Relaxed structures from a DFT study of interstitial Li at the intrinsic stacking fault on (111) in BN (F-43m)

They can include metastable forms and reference structures, such as a clean host or a free molecule. Learned potentials proposed many of the starting structures, and made any amorphous part.

A guest at one site (B132LiN132, charge +1), relaxed in r2SCAN:
265
Lattice="7.6573 -4.4209 0 0 8.8419 0 0 0 22.9619" pbc="T T T"
B 6.373 -2.214 0
B 2.552 -0.073 0.047
B 5.132 -0.016 0.007
B 7.656 0.009 0
B 1.213 2.247 0.047
B 3.892 2.247 0.047
B 6.389 2.206 0
B 5.106 4.43 0
B 7.63 4.405 0.007
B 2.552 4.452 0.007
B 1.269 6.626 0
B 3.836 6.626 0
N 3.83 -2.211 1.558
N 6.38 -2.212 1.558
N 2.552 -0.009 1.567
N 5.11 -0.003 1.561
N 1.269 2.215 1.567
N 3.836 2.215 1.567
N 6.382 2.209 1.558
N 0.001 4.422 1.558
N 2.552 4.427 1.561
N 5.104 4.422 1.558
N 7.651 4.418 1.561
N 1.274 6.631 1.558
B 7.647 -2.951 2.093
B 5.105 -2.947 2.087
B 3.837 -0.744 2.093
B 6.384 -0.739 2.088
B 2.552 1.474 2.087
B 5.115 1.47 2.093
B 1.274 3.694 2.093
B 3.83 3.694 2.093
B 6.378 3.682 2.088
B 0 5.894 2.087
B 2.552 5.898 2.088
B 1.268 8.098 2.093
N 5.105 -2.947 3.64
N 7.655 -2.948 3.641
N 3.83 -0.738 3.641
N 6.383 -0.738 3.64
N 2.552 1.474 3.636
N 5.106 1.472 3.641
N 1.276 3.686 3.641
N 3.828 3.686 3.641
N 6.379 3.683 3.64
N 0 5.894 3.64
N 2.552 5.896 3.64
N 1.274 8.104 3.641
B 2.552 -1.474 4.167
B 5.106 -1.475 4.167
B 1.275 0.736 4.166
B 3.83 0.736 4.166
B 6.383 0.736 4.167
B 0 2.947 4.167
B 2.552 2.949 4.166
B 5.105 2.947 4.167
B 7.655 2.946 4.167
B 1.276 5.16 4.167
B 3.829 5.16 4.167
B 6.379 5.157 4.167
N 6.38 -3.685 5.72
N 2.552 -1.473 5.72
N 5.105 -1.474 5.72
N 1.276 0.737 5.719
N 3.828 0.737 5.719
N 6.381 0.736 5.72
N 0 2.947 5.72
N 2.552 2.947 5.719
N 5.104 2.947 5.72
N 1.276 5.158 5.72
N 3.828 5.158 5.72
N -0.001 7.368 5.72
B 3.829 -2.21 6.244
B 6.381 -2.211 6.244
B 0 0 6.244
B 2.552 0 6.244
B 5.105 0 6.244
B 1.276 2.21 6.244
B 3.828 2.21 6.244
B 6.381 2.21 6.244
B 0 4.421 6.244
B 2.552 4.421 6.244
B 5.104 4.421 6.244
B 1.276 6.632 6.244
N 3.828 -2.21 7.8
N 6.381 -2.211 7.8
N 0 0 7.8
N 2.552 0 7.8
N 5.105 0 7.8
N 1.276 2.21 7.8
N 3.828 2.21 7.8
N 6.381 2.21 7.8
N 0 4.421 7.8
N 2.552 4.421 7.8
N 5.105 4.421 7.8
N 1.276 6.631 7.8
B 5.105 -2.947 8.322
B 1.276 -0.737 8.322
B 3.828 -0.737 8.322
B 6.381 -0.737 8.322
B 0 1.474 8.322
B 2.552 1.474 8.322
B 5.105 1.474 8.322
B 1.276 3.684 8.322
B 3.828 3.684 8.322
B 6.381 3.684 8.322
B 0 5.894 8.322
B 2.552 5.895 8.322
N 5.105 -2.947 9.881
N 1.276 -0.737 9.881
N 3.828 -0.737 9.881
N 6.381 -0.737 9.881
N 0 1.474 9.881
N 2.552 1.474 9.881
N 5.105 1.474 9.881
N 1.276 3.684 9.881
N 3.828 3.684 9.881
N 6.381 3.684 9.881
N 0 5.894 9.881
N 2.552 5.894 9.881
B 6.381 -3.684 10.404
B 2.552 -1.474 10.404
B 5.105 -1.474 10.404
B 1.276 0.737 10.404
B 3.828 0.737 10.404
B 6.381 0.737 10.404
B 0 2.947 10.404
B 2.552 2.947 10.404
B 5.105 2.947 10.404
B 1.276 5.158 10.404
B 3.828 5.158 10.404
B 0 7.368 10.404
N 6.381 -3.684 11.979
N 2.552 -1.474 11.979
N 5.105 -1.474 11.979
N 1.276 0.737 11.979
N 3.828 0.737 11.979
N 6.381 0.737 11.979
N 0 2.947 11.979
N 2.552 2.947 11.979
N 5.105 2.947 11.979
N 1.276 5.158 11.979
N 3.828 5.158 11.979
N 0 7.368 11.979
B 5.105 -2.947 12.503
B 1.276 -0.737 12.503
B 3.828 -0.737 12.503
B 6.381 -0.737 12.503
B 0 1.474 12.503
B 2.552 1.474 12.503
B 5.105 1.474 12.503
B 1.276 3.684 12.503
B 3.828 3.684 12.503
B 6.381 3.684 12.503
B 0 5.894 12.503
B 2.552 5.894 12.503
N 5.105 -2.947 14.08
N 1.276 -0.737 14.08
N 3.828 -0.737 14.08
N 6.381 -0.737 14.08
N 0 1.474 14.08
N 2.552 1.474 14.08
N 5.105 1.474 14.08
N 1.276 3.684 14.08
N 3.829 3.684 14.08
N 6.381 3.684 14.08
N 0 5.894 14.08
N 2.552 5.894 14.08
B 6.381 -3.684 14.598
B 5.104 -1.474 14.598
B 7.656 -1.473 14.597
B 1.276 0.737 14.597
B 3.829 0.737 14.597
B 6.381 0.737 14.597
B 2.552 2.947 14.597
B 5.105 2.948 14.597
B 1.276 5.158 14.597
B 3.829 5.158 14.598
B 0 7.368 14.598
B 2.552 7.367 14.597
N 6.381 -3.684 16.166
N 5.104 -1.474 16.166
N 7.656 -1.473 16.165
N 1.275 0.736 16.165
N 3.829 0.736 16.165
N 6.381 0.737 16.166
N 2.552 2.948 16.165
N 5.106 2.948 16.165
N 1.276 5.157 16.166
N 3.829 5.157 16.166
N 0 7.368 16.166
N 2.552 7.367 16.165
B 6.38 -2.21 16.678
B 2.552 -0.003 16.674
B 5.106 -0.001 16.678
B 7.656 0.001 16.678
B 1.274 2.212 16.674
B 3.831 2.212 16.674
B 6.382 2.211 16.678
B 2.552 4.422 16.678
B 5.106 4.422 16.678
B 7.656 4.42 16.678
B 1.276 6.63 16.678
B 3.829 6.63 16.678
N 2.552 -0.004 18.246
N 1.273 2.212 18.246
N 3.831 2.212 18.246
N 6.379 -2.21 18.251
N 5.106 -0.001 18.252
N 7.656 0.001 18.251
N 6.382 2.211 18.251
N 2.552 4.423 18.251
N 5.106 4.422 18.251
N 7.655 4.42 18.251
N 1.276 6.63 18.251
N 3.829 6.63 18.251
B 2.552 1.474 18.735
B 5.105 -2.947 18.767
B 7.651 -2.947 18.757
B 3.831 -0.743 18.757
B 6.383 -0.738 18.767
B 5.111 1.474 18.756
B 1.273 3.689 18.757
B 3.832 3.689 18.756
B 6.379 3.683 18.767
B 0 5.894 18.767
B 2.552 5.896 18.767
B 1.273 8.099 18.757
N 7.645 -2.95 20.334
N 5.105 -2.947 20.343
N 3.837 -0.746 20.334
N 6.386 -0.74 20.344
N 2.552 1.473 20.289
N 5.117 1.471 20.334
N 1.272 3.696 20.334
N 3.832 3.696 20.334
N 6.376 3.681 20.344
N 0 5.894 20.342
N 2.552 5.9 20.344
N 1.267 8.095 20.334
B 1.211 0.699 20.809
B 3.893 0.699 20.809
B 2.552 3.022 20.809
B 5.115 -1.482 20.864
B 7.656 -1.473 20.862
B 6.394 0.732 20.864
B 5.106 2.948 20.862
B 7.647 2.938 20.864
B 1.274 5.171 20.864
B 3.831 5.171 20.864
B 6.368 5.153 20.864
B 2.552 7.367 20.862
Li 2.552 1.473 21.907
N 5.108 -1.478 22.433
N 7.647 -1.468 22.435
N 1.233 0.712 22.449
N 3.872 0.712 22.449
N 6.387 0.736 22.433
N 7.653 2.943 22.433
N 2.552 2.997 22.449
N 5.115 2.953 22.435
N 1.274 5.163 22.433
N 3.831 5.163 22.433
N 6.375 5.157 22.433
N 2.552 7.357 22.435

A guest at one site (B132LiN132, charge +1), relaxed in r2SCAN:
265
Lattice="7.6573 -4.4209 0 0 8.8419 0 0 0 22.9619" pbc="T T T"
B 3.83 -2.211 -0.002
B 6.378 -2.196 0.003
B 2.567 -0.004 0.003
B 5.105 0 -0.001
B 1.28 2.225 0.003
B 3.828 2.21 -0.002
B 6.371 2.201 0.003
B 0 4.422 -0.002
B 2.553 4.421 -0.001
B 5.091 4.417 0.003
B 1.287 6.622 0.003
B 0 0 0.125
N 3.83 -2.211 1.554
N 6.382 -2.208 1.557
N 0 0 1.597
N 2.554 -0.001 1.557
N 5.105 0 1.554
N 1.276 2.213 1.557
N 3.828 2.21 1.554
N 6.379 2.21 1.557
N 0 4.423 1.554
N 2.553 4.421 1.554
N 5.103 4.42 1.557
N 1.279 6.631 1.557
B 5.104 -2.946 2.084
B 1.291 -0.745 2.099
B 3.832 -0.738 2.084
B 6.381 -0.733 2.084
B 0 1.491 2.099
B 2.554 1.475 2.084
B 5.102 1.472 2.084
B 1.277 3.688 2.084
B 3.826 3.683 2.084
B 6.367 3.676 2.099
B 0 5.893 2.084
B 2.556 5.893 2.084
N 5.105 -2.947 3.637
N 1.28 -0.738 3.643
N 3.83 -0.737 3.637
N 6.381 -0.735 3.637
N 0 1.478 3.643
N 2.552 1.474 3.637
N 5.104 1.474 3.637
N 1.276 3.686 3.637
N 3.828 3.684 3.637
N 6.378 3.683 3.643
N 0 5.895 3.637
N 2.554 5.895 3.637
B 6.379 -3.683 4.166
B 2.556 -1.475 4.167
B 5.106 -1.473 4.164
B 1.278 0.738 4.166
B 3.829 0.737 4.164
B 6.381 0.738 4.164
B 2.552 2.948 4.164
B 5.102 2.946 4.167
B 0 2.952 4.167
B 1.277 5.158 4.164
B 3.829 5.158 4.164
B 0 7.366 4.166
N 6.381 -3.684 5.719
N 2.554 -1.474 5.72
N 5.105 -1.473 5.718
N 1.277 0.737 5.719
N 3.829 0.737 5.718
N 6.381 0.738 5.718
N 0 2.949 5.72
N 2.552 2.948 5.718
N 5.104 2.947 5.72
N 1.277 5.159 5.718
N 3.829 5.158 5.718
N 0 7.368 5.719
B 3.829 -2.21 6.243
B 6.381 -2.209 6.243
B 0 0 6.243
B 2.553 0 6.243
B 5.105 0 6.242
B 1.276 2.212 6.243
B 3.828 2.211 6.243
B 6.381 2.211 6.243
B 0 4.422 6.243
B 2.553 4.421 6.242
B 5.104 4.421 6.243
B 1.277 6.631 6.243
N 3.829 -2.21 7.8
N 6.381 -2.21 7.8
N 0 0 7.799
N 2.553 0 7.8
N 5.105 0 7.799
N 1.276 2.211 7.8
N 3.828 2.211 7.8
N 6.381 2.211 7.8
N 0 4.422 7.8
N 2.553 4.421 7.799
N 5.105 4.421 7.8
N 1.276 6.632 7.8
B 5.105 -2.947 8.321
B 1.276 -0.736 8.321
B 3.829 -0.737 8.321
B 6.381 -0.736 8.321
B 0 1.474 8.321
B 2.552 1.474 8.321
B 5.105 1.474 8.321
B 1.276 3.685 8.321
B 3.829 3.684 8.321
B 6.381 3.684 8.321
B 0 5.895 8.321
B 2.553 5.895 8.321
N 5.105 -2.947 9.88
N 1.276 -0.736 9.88
N 3.829 -0.736 9.88
N 6.381 -0.736 9.88
N 0 1.474 9.88
N 2.552 1.474 9.88
N 5.105 1.474 9.88
N 1.276 3.685 9.88
N 3.829 3.684 9.88
N 6.381 3.684 9.88
N 0 5.895 9.88
N 2.553 5.895 9.88
B 6.381 -3.684 10.404
B 2.553 -1.473 10.404
B 5.105 -1.473 10.404
B 1.276 0.737 10.404
B 3.829 0.737 10.404
B 6.381 0.737 10.404
B 0 2.948 10.404
B 2.553 2.948 10.404
B 5.105 2.948 10.404
B 1.276 5.158 10.404
B 3.829 5.158 10.404
B 0 7.369 10.404
N 6.381 -3.684 11.979
N 2.553 -1.473 11.979
N 5.105 -1.473 11.979
N 1.276 0.737 11.979
N 3.829 0.737 11.979
N 6.381 0.737 11.979
N 0 2.948 11.979
N 2.553 2.948 11.979
N 5.105 2.948 11.979
N 1.276 5.158 11.979
N 3.829 5.158 11.979
N 0 7.369 11.979
B 5.105 -2.947 12.503
B 1.276 -0.736 12.503
B 3.829 -0.736 12.503
B 6.381 -0.736 12.503
B 0 1.474 12.503
B 2.553 1.474 12.503
B 5.105 1.474 12.503
B 1.276 3.684 12.503
B 3.829 3.685 12.503
B 6.381 3.685 12.503
B 0 5.895 12.503
B 2.552 5.895 12.503
N 5.105 -2.947 14.081
N 1.276 -0.736 14.081
N 3.829 -0.736 14.081
N 6.381 -0.737 14.081
N 0 1.474 14.081
N 2.553 1.474 14.081
N 5.105 1.474 14.081
N 1.276 3.684 14.081
N 3.829 3.685 14.081
N 6.381 3.685 14.081
N 0 5.895 14.081
N 2.552 5.895 14.081
B 6.381 -3.684 14.597
B 2.552 -1.473 14.597
B 5.105 -1.473 14.598
B 1.276 0.737 14.597
B 3.829 0.737 14.598
B 6.381 0.737 14.598
B 0 2.947 14.597
B 2.553 2.948 14.598
B 5.105 2.948 14.597
B 1.276 5.158 14.598
B 3.828 5.158 14.598
B 0 7.369 14.597
N 6.381 -3.684 16.167
N 2.552 -1.473 16.166
N 5.104 -1.473 16.167
N 1.277 0.737 16.167
N 3.829 0.738 16.167
N 6.381 0.736 16.167
N 0 2.947 16.166
N 2.553 2.948 16.167
N 5.106 2.948 16.166
N 1.276 5.157 16.167
N 3.828 5.159 16.167
N 0 7.369 16.167
B 3.827 -2.209 16.678
B 6.38 -2.209 16.677
B 0 0.001 16.677
B 2.554 0.001 16.677
B 5.105 0 16.68
B 1.277 2.212 16.677
B 3.831 2.212 16.678
B 6.381 2.21 16.677
B 0 4.419 16.678
B 2.553 4.421 16.68
B 5.104 4.422 16.677
B 1.276 6.631 16.677
N 3.825 -2.208 18.25
N 6.379 -2.209 18.251
N 0 0 18.253
N 2.554 0.002 18.251
N 5.105 0 18.254
N 1.279 2.212 18.251
N 3.833 2.213 18.25
N 6.382 2.208 18.251
N 0 4.416 18.25
N 2.553 4.421 18.254
N 5.103 4.423 18.251
N 1.276 6.629 18.251
B 5.095 -2.941 18.75
B 1.28 -0.738 18.755
B 3.83 -0.734 18.768
B 6.379 -0.737 18.768
B 0 1.478 18.755
B 2.563 1.48 18.75
B 5.106 1.472 18.768
B 1.279 3.684 18.768
B 3.828 3.687 18.768
B 6.378 3.683 18.755
B 0 5.883 18.75
B 2.551 5.893 18.768
N 5.071 -2.927 20.329
N 1.291 -0.745 20.331
N 3.828 -0.732 20.343
N 6.377 -0.739 20.343
N 0 1.49 20.331
N 2.586 1.494 20.329
N 5.109 1.472 20.343
N 1.28 3.682 20.343
N 3.829 3.689 20.343
N 6.367 3.676 20.331
N 0 5.856 20.329
N 2.548 5.893 20.343
B 6.276 -3.623 20.82
B 1.382 0.798 20.82
B 0 7.247 20.82
B 2.564 -1.48 20.868
B 5.096 -1.457 20.867
B 3.848 0.736 20.867
B 6.371 0.721 20.867
B 5.094 2.941 20.868
B 0 2.961 20.868
B 2.561 2.964 20.867
B 1.287 5.142 20.867
B 3.81 5.157 20.867
Li 0 0 21.392
N 6.366 -3.675 22.443
N 2.553 -1.474 22.431
N 5.103 -1.471 22.431
N 1.292 0.746 22.443
N 3.832 0.738 22.431
N 6.38 0.735 22.431
N 0 2.948 22.431
N 2.554 2.95 22.431
N 5.105 2.947 22.431
N 1.277 5.155 22.431
N 3.826 5.159 22.431
N 0 7.351 22.443

A guest at one site (B132LiN132, charge +1), relaxed in r2SCAN:
265
Lattice="7.6573 -4.4209 0 0 8.8419 0 0 0 22.9619" pbc="T T T"
Li 1.276 0.737 1.027
N 6.371 -2.204 1.555
N 2.596 -0.025 1.569
N 5.111 0 1.553
N 7.655 0.006 1.553
N 3.839 2.217 1.555
N 6.378 2.206 1.553
N 1.276 2.261 1.569
N 2.555 4.427 1.553
N 5.099 4.42 1.553
N 7.614 4.396 1.569
N 1.276 6.62 1.555
N 3.832 6.627 1.553
B 7.594 -2.91 2.129
B 3.856 -0.752 2.089
B 6.38 -0.727 2.082
B 2.616 1.511 2.129
B 5.113 1.47 2.082
B 7.65 1.469 2.082
B 1.276 3.716 2.089
B 3.83 3.694 2.082
B 6.354 3.669 2.089
B 2.56 5.89 2.082
B 5.097 5.891 2.082
B 1.276 8.032 2.129
N 7.65 -2.943 3.649
N 3.834 -0.74 3.643
N 6.382 -0.735 3.639
N 2.56 1.478 3.649
N 5.106 1.473 3.639
N 7.656 1.474 3.639
N 1.276 3.691 3.643
N 3.828 3.686 3.639
N 6.376 3.681 3.643
N 2.554 5.895 3.639
N 5.104 5.894 3.639
N 1.276 8.097 3.649
B 5.108 -1.475 4.17
B 7.656 -1.463 4.175
B 1.276 0.737 4.169
B 3.839 0.734 4.175
B 6.381 0.737 4.169
B 5.102 2.946 4.17
B 7.649 2.941 4.175
B 2.554 2.958 4.175
B 1.276 5.162 4.17
B 3.829 5.158 4.169
B 6.371 5.155 4.175
B 2.561 7.362 4.175
N 2.554 -1.474 5.723
N 5.107 -1.474 5.722
N 1.276 0.737 5.717
N 3.831 0.736 5.723
N 6.381 0.737 5.722
N 0 2.95 5.723
N 2.552 2.95 5.723
N 5.103 2.947 5.722
N 7.656 2.947 5.723
N 1.276 5.16 5.722
N 3.829 5.158 5.722
N 6.379 5.157 5.723
B 3.83 -2.211 6.249
B 6.381 -2.21 6.249
B 2.554 0 6.247
B 5.107 -0.001 6.249
B 1.276 2.213 6.247
B 3.829 2.211 6.249
B 6.38 2.21 6.249
B 0 4.423 6.249
B 2.553 4.423 6.249
B 5.103 4.42 6.249
B 7.656 4.42 6.247
B 1.276 6.631 6.249
N 3.829 -2.21 7.802
N 6.382 -2.21 7.802
N 0 0 7.8
N 2.552 0 7.8
N 5.105 0 7.802
N 1.276 2.211 7.8
N 3.828 2.211 7.802
N 6.381 2.211 7.802
N 0 4.422 7.802
N 2.552 4.422 7.802
N 5.105 4.421 7.802
N 1.276 6.632 7.802
B 5.105 -2.947 8.326
B 1.276 -0.736 8.325
B 3.829 -0.737 8.325
B 6.381 -0.736 8.326
B 0 1.474 8.325
B 2.552 1.474 8.325
B 5.105 1.474 8.326
B 1.276 3.685 8.325
B 3.829 3.685 8.326
B 6.381 3.684 8.325
B 0 5.895 8.326
B 2.553 5.895 8.326
N 5.105 -2.947 9.881
N 1.276 -0.736 9.881
N 3.829 -0.736 9.881
N 6.381 -0.736 9.881
N 0 1.474 9.881
N 2.552 1.474 9.881
N 5.105 1.474 9.881
N 1.276 3.684 9.881
N 3.829 3.684 9.881
N 6.381 3.685 9.881
N 0 5.895 9.881
N 2.553 5.895 9.881
B 6.381 -3.684 10.408
B 2.553 -1.473 10.408
B 5.105 -1.473 10.408
B 1.276 0.737 10.407
B 3.829 0.737 10.408
B 6.381 0.737 10.408
B 0 2.948 10.408
B 2.552 2.948 10.408
B 5.105 2.948 10.408
B 1.276 5.158 10.408
B 3.829 5.158 10.408
B 0 7.369 10.408
N 6.381 -3.684 11.979
N 2.553 -1.473 11.979
N 5.105 -1.473 11.979
N 1.276 0.737 11.979
N 3.829 0.737 11.979
N 6.381 0.737 11.979
N 0 2.948 11.979
N 2.553 2.948 11.979
N 5.105 2.948 11.979
N 1.276 5.158 11.979
N 3.829 5.158 11.979
N 0 7.369 11.979
B 5.105 -2.947 12.506
B 1.276 -0.736 12.506
B 3.829 -0.736 12.506
B 6.381 -0.736 12.506
B 0 1.474 12.506
B 2.553 1.474 12.506
B 5.105 1.474 12.506
B 1.276 3.684 12.506
B 3.829 3.685 12.506
B 6.381 3.685 12.506
B 0 5.895 12.506
B 2.553 5.895 12.506
N 5.105 -2.947 14.08
N 1.276 -0.736 14.08
N 3.829 -0.736 14.08
N 6.381 -0.736 14.08
N 0 1.474 14.08
N 2.553 1.474 14.08
N 5.105 1.474 14.08
N 1.276 3.684 14.08
N 3.829 3.685 14.08
N 6.381 3.685 14.08
N 0 5.895 14.08
N 2.553 5.895 14.08
B 6.381 -3.684 14.599
B 2.553 -1.473 14.599
B 5.105 -1.473 14.599
B 1.276 0.737 14.599
B 3.829 0.737 14.599
B 6.381 0.737 14.599
B 0 2.948 14.599
B 2.553 2.948 14.599
B 5.105 2.948 14.599
B 1.276 5.158 14.599
B 3.829 5.158 14.599
B 0 7.369 14.599
N 6.381 -3.684 16.164
N 2.552 -1.473 16.164
N 5.105 -1.473 16.164
N 1.276 0.737 16.164
N 3.829 0.737 16.164
N 6.381 0.737 16.164
N 0 2.948 16.164
N 2.553 2.948 16.164
N 5.105 2.948 16.164
N 1.276 5.158 16.164
N 3.829 5.158 16.164
N 0 7.368 16.164
B 3.829 -2.21 16.679
B 6.381 -2.21 16.678
B 0 0 16.678
B 2.553 0 16.678
B 5.105 0.001 16.679
B 1.276 2.211 16.678
B 3.829 2.211 16.678
B 6.381 2.211 16.679
B 0 4.421 16.679
B 2.553 4.421 16.679
B 5.105 4.422 16.679
B 1.276 6.631 16.678
N 3.828 -2.21 18.248
N 6.38 -2.209 18.247
N 0 0 18.247
N 2.553 0 18.247
N 5.105 0.001 18.248
N 1.276 2.211 18.247
N 3.83 2.212 18.247
N 6.382 2.211 18.248
N 0 4.421 18.248
N 2.553 4.421 18.248
N 5.105 4.422 18.248
N 1.276 6.63 18.247
B 5.104 -2.946 18.76
B 7.655 -2.946 18.756
B 3.83 -0.737 18.76
B 6.38 -0.736 18.76
B 2.555 1.475 18.756
B 5.106 1.475 18.76
B 1.276 3.686 18.76
B 3.83 3.685 18.76
B 6.38 3.684 18.76
B 0 5.894 18.76
B 2.553 5.894 18.76
B 1.276 8.103 18.756
N 5.104 -2.946 20.333
N 7.654 -2.945 20.328
N 3.83 -0.737 20.334
N 6.38 -0.735 20.333
N 2.556 1.476 20.328
N 5.106 1.474 20.333
N 1.276 3.686 20.334
N 3.83 3.686 20.333
N 6.38 3.684 20.334
N 0 5.894 20.333
N 2.553 5.894 20.333
N 1.276 8.102 20.328
B 5.107 -1.474 20.849
B 7.654 -1.468 20.839
B 1.276 0.737 20.817
B 3.835 0.738 20.839
B 6.381 0.737 20.849
B 5.103 2.947 20.849
B 7.654 2.942 20.839
B 2.556 2.953 20.839
B 1.276 5.16 20.849
B 3.829 5.158 20.849
B 6.375 5.158 20.839
B 2.556 7.363 20.839
N 5.11 -1.476 22.426
N 7.653 -1.461 22.416
N 1.276 0.737 22.37
N 3.841 0.735 22.416
N 6.381 0.737 22.424
N 5.1 2.945 22.426
N 7.649 2.938 22.416
N 2.557 2.96 22.416
N 1.276 5.164 22.426
N 3.829 5.158 22.424
N 6.369 5.156 22.416
N 2.561 7.359 22.416
B 6.38 -2.209 22.944
B 2.617 -0.037 22.891
B 5.118 -0.004 22.945
B 7.655 0.013 22.945
B 3.83 2.212 22.944
B 6.371 2.202 22.945
B 1.276 2.285 22.891
B 2.555 4.434 22.945
B 5.092 4.417 22.945
B 7.593 4.384 22.891
B 1.276 6.63 22.944
B 3.839 6.623 22.945
